Relaxed structures: P63/mmc BN(0001) on Fm-3m CaTe(100)

15 cells of BN(0001) on 4 of CaTe(100), with [25-70] along [011]; the film is strained by +1.7% and −2.2% in the plane and +0.4% along its normal. The learned potential PET-MAD placed the film on the substrate, for up to three pairs of terminations. DFT then relaxed up to 6 Å on each side of the interface, with the rest of the substrate held and the rest of the film rigid, and the same atoms of each slab alone.

The interface (90 B, 24 Ca, 90 N and 24 Te atoms), relaxed in r2SCAN+rVV10:
228
Lattice="8.994 0 0 0 8.994 0 0 0 50.4" pbc="T T F"
Te 0.003 -0.001 7.021
Te 4.5 -0.001 7.021
Te 0.003 4.496 7.021
Te 4.5 4.496 7.021
Ca 2.253 2.248 7.186
Ca 6.75 2.248 7.186
Ca 2.253 6.745 7.186
Ca 6.75 6.745 7.186
Ca 0.007 0.003 10.227
Ca 4.504 0.003 10.227
Ca 0.007 4.5 10.227
Ca 4.504 4.5 10.227
Te 2.251 2.25 10.279
Te 6.748 2.25 10.279
Te 2.251 6.747 10.279
Te 6.748 6.747 10.279
Te 0 0 13.432
Te 4.497 0 13.432
Ca 2.248 2.248 13.432
Ca 6.745 2.248 13.432
Te 0 4.497 13.432
Te 4.497 4.497 13.432
Ca 2.248 6.745 13.432
Ca 6.745 6.745 13.432
Ca 0 0 16.612
Ca 4.497 0 16.612
Te 2.248 2.248 16.612
Te 6.745 2.248 16.612
Ca 0 4.497 16.612
Ca 4.497 4.497 16.612
Te 2.248 6.745 16.612
Te 6.745 6.745 16.612
Ca 2.249 2.247 19.829
Ca 6.746 2.246 19.828
Te 0 4.496 19.777
Te 4.498 4.495 19.776
Ca 2.25 6.743 19.829
Ca 6.746 6.744 19.829
Te 0.001 8.991 19.775
Te 4.498 8.992 19.778
Ca 0.003 4.493 22.882
Ca 4.504 4.493 22.884
Ca 0.002 8.985 22.882
Ca 4.498 8.992 22.889
Te 2.249 2.246 23.045
Te 6.748 2.243 23.046
Te 2.253 6.742 23.046
Te 6.748 6.741 23.05
N 3.959 0.558 26.73
N 5.156 4.755 26.727
N 8.757 8.355 26.727
B 7.746 0.369 26.76
B 5.351 0.968 26.766
N 1.559 1.157 26.786
B 2.949 1.566 26.76
N 8.156 1.757 26.779
B 0.552 2.166 26.779
N 5.757 2.358 26.791
B 7.147 2.764 26.766
N 3.36 2.955 26.784
B 4.75 3.362 26.771
N 0.959 3.558 26.774
B 2.352 3.963 26.777
N 7.556 4.156 26.757
B 8.946 4.565 26.774
B 6.549 5.165 26.756
N 2.759 5.354 26.779
B 4.147 5.765 26.76
N 0.359 5.956 26.758
B 1.752 6.363 26.767
N 6.957 6.553 26.796
B 8.345 6.962 26.756
N 4.559 7.154 26.762
B 5.951 7.56 26.766
N 2.16 7.753 26.792
B 3.549 8.159 26.765
B 1.156 8.761 26.773
N 6.357 8.953 26.762
N 7.705 0.407 30.049
N 5.307 1.007 30.05
B 5.714 2.398 30.049
N 4.107 5.804 30.05
B 6.913 6.595 30.049
B 2.117 7.794 30.05
N 3.508 8.202 30.05
B 3.916 0.599 30.051
B 1.517 1.199 30.051
N 2.908 1.606 30.051
B 8.113 1.798 30.051
N 0.509 2.206 30.052
N 7.105 2.806 30.052
B 3.315 2.997 30.051
N 4.706 3.405 30.05
B 0.917 3.597 30.054
N 2.308 4.005 30.052
B 7.512 4.197 30.052
N 8.903 4.605 30.05
B 5.114 4.796 30.051
N 6.505 5.205 30.051
B 2.716 5.395 30.051
B 0.318 5.995 30.051
N 1.708 6.403 30.052
N 8.304 7.003 30.051
B 4.516 7.194 30.05
N 5.906 7.603 30.051
B 8.712 8.394 30.051
N 1.109 8.802 30.05
B 6.314 8.993 30.05
B 7.768 0.349 33.343
N 3.979 0.541 33.343
B 5.37 0.949 33.343
N 1.581 1.14 33.343
B 2.972 1.549 33.343
N 8.177 1.74 33.343
B 0.573 2.148 33.343
N 5.778 2.339 33.343
B 7.169 2.748 33.343
N 3.38 2.939 33.343
B 4.77 3.347 33.343
N 0.981 3.539 33.343
B 2.372 3.947 33.343
N 7.577 4.138 33.343
B 8.968 4.547 33.343
N 5.178 4.738 33.343
B 6.569 5.146 33.343
N 2.78 5.338 33.343
B 4.171 5.746 33.343
N 0.382 5.937 33.343
B 1.772 6.345 33.343
N 6.977 6.537 33.343
B 8.368 6.945 33.343
N 4.579 7.136 33.343
B 5.97 7.545 33.343
N 2.18 7.736 33.343
B 3.571 8.144 33.343
N 8.776 8.335 33.343
B 1.173 8.744 33.343
N 6.378 8.935 33.343
N 7.764 0.353 36.592
B 3.975 0.544 36.591
N 5.366 0.952 36.592
B 1.577 1.143 36.591
N 2.968 1.552 36.592
B 8.173 1.743 36.591
N 0.569 2.151 36.592
B 5.774 2.343 36.591
N 7.165 2.751 36.592
B 3.376 2.942 36.591
N 4.766 3.351 36.592
B 0.978 3.542 36.591
N 2.368 3.95 36.592
B 7.573 4.141 36.591
N 8.964 4.55 36.592
B 5.175 4.741 36.591
N 6.565 5.149 36.592
B 2.776 5.341 36.591
N 4.167 5.749 36.592
B 0.378 5.94 36.591
N 1.768 6.349 36.592
B 6.973 6.54 36.591
N 8.364 6.948 36.592
B 4.575 7.139 36.591
N 5.966 7.548 36.592
B 2.177 7.739 36.591
N 3.567 8.148 36.592
B 8.772 8.339 36.591
N 1.169 8.747 36.592
B 6.374 8.938 36.591
B 7.783 0.328 39.941
N 3.994 0.52 39.941
B 5.385 0.928 39.941
N 1.595 1.119 39.941
B 2.987 1.527 39.941
N 8.191 1.719 39.941
B 0.588 2.127 39.941
N 5.793 2.319 39.941
B 7.184 2.726 39.941
N 3.394 2.918 39.941
B 4.785 3.326 39.941
N 0.996 3.518 39.941
B 2.387 3.926 39.941
N 7.591 4.117 39.941
B 8.983 4.525 39.941
N 5.193 4.717 39.941
B 6.584 5.125 39.941
N 2.795 5.317 39.941
B 4.186 5.724 39.941
N 0.396 5.916 39.941
B 1.787 6.324 39.941
N 6.992 6.516 39.941
B 8.383 6.924 39.941
N 4.593 7.115 39.941
B 5.985 7.523 39.941
N 2.195 7.715 39.941
B 3.586 8.123 39.941
N 8.791 8.315 39.941
B 1.188 8.722 39.941
N 6.392 8.914 39.941
N 7.766 0.353 43.294
B 3.977 0.544 43.295
N 5.368 0.953 43.294
B 1.579 1.144 43.295
N 2.97 1.552 43.294
B 8.175 1.743 43.295
N 0.571 2.152 43.294
B 5.776 2.343 43.295
N 7.167 2.751 43.294
B 3.378 2.942 43.295
N 4.769 3.351 43.294
B 0.979 3.542 43.295
N 2.37 3.95 43.294
B 7.575 4.142 43.295
N 8.966 4.55 43.294
B 5.177 4.741 43.295
N 6.567 5.15 43.294
B 2.778 5.341 43.295
N 4.169 5.749 43.294
B 0.38 5.94 43.295
N 1.77 6.349 43.294
B 6.975 6.54 43.295
N 8.366 6.948 43.294
B 4.577 7.14 43.295
N 5.968 7.548 43.294
B 2.179 7.739 43.295
N 3.569 8.148 43.294
B 8.774 8.339 43.295
N 1.171 8.747 43.294
B 6.376 8.938 43.295

The strained slab of P63/mmc BN(0001) alone (90 B and 90 N atoms), relaxed in r2SCAN+rVV10:
180
Lattice="8.994 0 0 0 8.994 0 0 0 30.24" pbc="T T F"
B 7.74 0.4 6.803
N 3.95 0.592 6.803
B 5.341 1 6.803
N 1.551 1.192 6.803
B 2.943 1.6 6.803
N 8.147 1.791 6.803
B 0.544 2.199 6.803
N 5.749 2.391 6.803
B 7.14 2.799 6.803
N 3.35 2.99 6.803
B 4.742 3.398 6.803
N 0.952 3.59 6.803
B 2.343 3.998 6.803
N 7.547 4.19 6.803
B 8.939 4.598 6.803
N 5.149 4.789 6.803
B 6.54 5.197 6.803
N 2.751 5.389 6.803
B 4.142 5.797 6.803
N 0.352 5.989 6.803
B 1.744 6.396 6.803
N 6.948 6.588 6.803
B 8.339 6.996 6.803
N 4.549 7.188 6.803
B 5.941 7.596 6.803
N 2.151 7.787 6.803
B 3.542 8.195 6.803
N 8.746 8.387 6.803
B 1.144 8.795 6.803
N 6.348 8.986 6.803
B 6.313 0.01 10.126
N 7.704 0.418 10.126
B 3.915 0.609 10.126
N 5.306 1.018 10.126
B 1.517 1.209 10.126
N 2.907 1.617 10.126
B 8.112 1.808 10.126
N 0.509 2.217 10.126
B 5.714 2.408 10.126
N 7.104 2.817 10.126
B 3.315 3.008 10.126
N 4.706 3.416 10.126
B 0.917 3.607 10.126
N 2.308 4.016 10.126
B 7.513 4.207 10.126
N 8.903 4.615 10.126
B 5.114 4.806 10.126
N 6.505 5.215 10.126
B 2.716 5.406 10.126
N 4.106 5.814 10.126
B 0.318 6.006 10.126
N 1.708 6.414 10.126
B 6.913 6.605 10.126
N 8.304 7.014 10.126
B 4.515 7.205 10.126
N 5.905 7.613 10.126
B 2.116 7.804 10.126
N 3.507 8.213 10.126
B 8.712 8.404 10.126
N 1.108 8.812 10.126
N 6.324 0.008 13.486
B 7.714 0.416 13.486
N 3.925 0.607 13.486
B 5.316 1.016 13.486
N 1.527 1.207 13.486
B 2.918 1.615 13.486
N 8.123 1.806 13.486
B 0.519 2.215 13.486
N 5.724 2.406 13.486
B 7.115 2.814 13.486
N 3.326 3.006 13.486
B 4.716 3.414 13.486
N 0.927 3.605 13.486
B 2.318 4.014 13.486
N 7.523 4.205 13.486
B 8.914 4.613 13.486
N 5.125 4.804 13.486
B 6.515 5.213 13.486
N 2.726 5.404 13.486
B 4.117 5.812 13.486
N 0.328 6.004 13.486
B 1.718 6.412 13.486
N 6.923 6.603 13.486
B 8.314 7.012 13.486
N 4.525 7.203 13.486
B 5.916 7.611 13.486
N 2.127 7.803 13.486
B 3.517 8.211 13.486
N 8.722 8.402 13.486
B 1.119 8.81 13.486
B 6.32 0.011 16.734
N 7.711 0.419 16.735
B 3.922 0.611 16.734
N 5.312 1.019 16.735
B 1.523 1.21 16.734
N 2.914 1.618 16.735
B 8.119 1.81 16.734
N 0.515 2.218 16.735
B 5.72 2.409 16.734
N 7.111 2.818 16.735
B 3.322 3.009 16.734
N 4.713 3.417 16.735
B 0.924 3.608 16.734
N 2.314 4.017 16.735
B 7.519 4.208 16.734
N 8.91 4.617 16.735
B 5.121 4.808 16.734
N 6.511 5.216 16.735
B 2.722 5.407 16.734
N 4.113 5.816 16.735
B 0.324 6.007 16.734
N 1.715 6.415 16.735
B 6.92 6.606 16.734
N 8.31 7.015 16.735
B 4.521 7.206 16.734
N 5.912 7.614 16.735
B 2.123 7.806 16.734
N 3.513 8.214 16.735
B 8.718 8.405 16.734
N 1.115 8.814 16.735
B 7.729 0.395 20.084
N 3.94 0.586 20.084
B 5.331 0.994 20.084
N 1.542 1.186 20.084
B 2.933 1.594 20.084
N 8.137 1.786 20.084
B 0.534 2.193 20.084
N 5.739 2.385 20.084
B 7.13 2.793 20.084
N 3.34 2.985 20.084
B 4.731 3.393 20.084
N 0.942 3.584 20.084
B 2.333 3.992 20.084
N 7.537 4.184 20.084
B 8.929 4.592 20.084
N 5.139 4.784 20.084
B 6.53 5.191 20.084
N 2.741 5.383 20.084
B 4.132 5.791 20.084
N 0.342 5.983 20.084
B 1.734 6.391 20.084
N 6.938 6.582 20.084
B 8.329 6.99 20.084
N 4.539 7.182 20.084
B 5.931 7.59 20.084
N 2.141 7.782 20.084
B 3.532 8.189 20.084
N 8.737 8.381 20.084
B 1.134 8.789 20.084
N 6.338 8.981 20.084
B 6.322 0.011 23.437
N 7.713 0.419 23.437
B 3.923 0.611 23.437
N 5.314 1.019 23.437
B 1.525 1.21 23.437
N 2.916 1.619 23.437
B 8.121 1.81 23.437
N 0.517 2.218 23.437
B 5.722 2.409 23.437
N 7.113 2.818 23.437
B 3.324 3.009 23.437
N 4.715 3.417 23.437
B 0.925 3.609 23.437
N 2.316 4.017 23.437
B 7.521 4.208 23.437
N 8.912 4.617 23.437
B 5.123 4.808 23.437
N 6.513 5.216 23.437
B 2.724 5.407 23.437
N 4.115 5.816 23.437
B 0.326 6.007 23.437
N 1.717 6.415 23.437
B 6.921 6.607 23.437
N 8.312 7.015 23.437
B 4.523 7.206 23.437
N 5.914 7.615 23.437
B 2.125 7.806 23.437
N 3.515 8.214 23.437
B 8.72 8.405 23.437
N 1.117 8.814 23.437
